Computed properties of K2AgAuZrTe4 (C222)

This crystal was modelled from K2Ag2ZrTe4 (C222; itself a constructed crystal) by replacing 50% of the Ag by Au in an ordered pattern.

Method
We optimised the atoms and lattice with plane-wave HSE06 in VASP, keeping the symmetry. For comparison we relaxed it with r2SCAN (VASP) and the machine-learned potential SevenNet-l3i5.

Computing times, on virtual CPUs of a shared Intel Xeon server
Method | k-points | One run
HSE06 (VASP) | 2×2×2 | 4.6 min on 4 CPUs
r2SCAN (VASP) | 4×4×4 | 3.7 min on 2 CPUs
revTPSS (VASP) | 4×4×4 | 4.1 min on 2 CPUs
SCAN+rVV10 (VASP) | 4×4×4 | 2.9 min on 6 CPUs
RS-DDH (VASP) | 2×2×2 | 2.4 min on 4 CPUs
SevenNet-l3i5 | n/a | under 1 s on 1 CPU
One run is the wall time to compute the 9-atom cell from scratch, at fixed geometry with those k-points, plus any analysis of its bands, orbitals and charges, which differs between methods. One run of RS-DDH (VASP) leaves out the run for its permittivity. Semilocal runs correct the energies, forces and stresses of HSE06 (VASP) for a coarse k-mesh, and a single run's time leaves them out.

Spin-orbit coupling is left out of the properties listed below, though the crystal holds Te. The HSE06 k-mesh is coarse, which can put its gap about 0.1 eV off.

Structure
The crystal is orthorhombic (C222). Its primitive cell in POSCAR format:
K2AgAuZrTe4
1.0
3.1711 -7.3841 0
3.1711 7.3841 0
0 0 6.5399
K Zr Au Ag Te
2 1 1 1 4
Direct
0 0.5 0.2423
0.5 0 0.7577
0.5 0.5 0
0 0 0
0.5 0.5 0.5
0.8567 0.6347 0.7594
0.1433 0.3653 0.7594
0.6347 0.8567 0.2406
0.3653 0.1433 0.2406

Properties
Band gap (eV): HSE06 gives 2.02, r2SCAN gives 1.59
Formation energy (eV/atom): HSE06 gives −0.882, r2SCAN gives −0.886, SevenNet-l3i5 gives −0.788
Volume per atom (Å³): HSE06 gives 34.03, r2SCAN gives 33.62, SevenNet-l3i5 gives 35.31
Bulk modulus (GPa): HSE06 gives 20, r2SCAN gives 22
Harmonic-mean electron mass (m_e): r2SCAN gives 0.616
Harmonic-mean hole mass (m_e): r2SCAN gives 0.73

In HSE06 the gap is indirect; the valence edge is mainly Te p; the conduction edge is mainly Zr d. BLYP in the program VASP disagrees on the harmonic-mean electron mass, giving 0.349 m_e.

Stability
At 0 K, PBEsol in the program GPAW finds no imaginary vibration at the zone centre, though SevenNet-l3i5 finds almost no stiffness against one strain.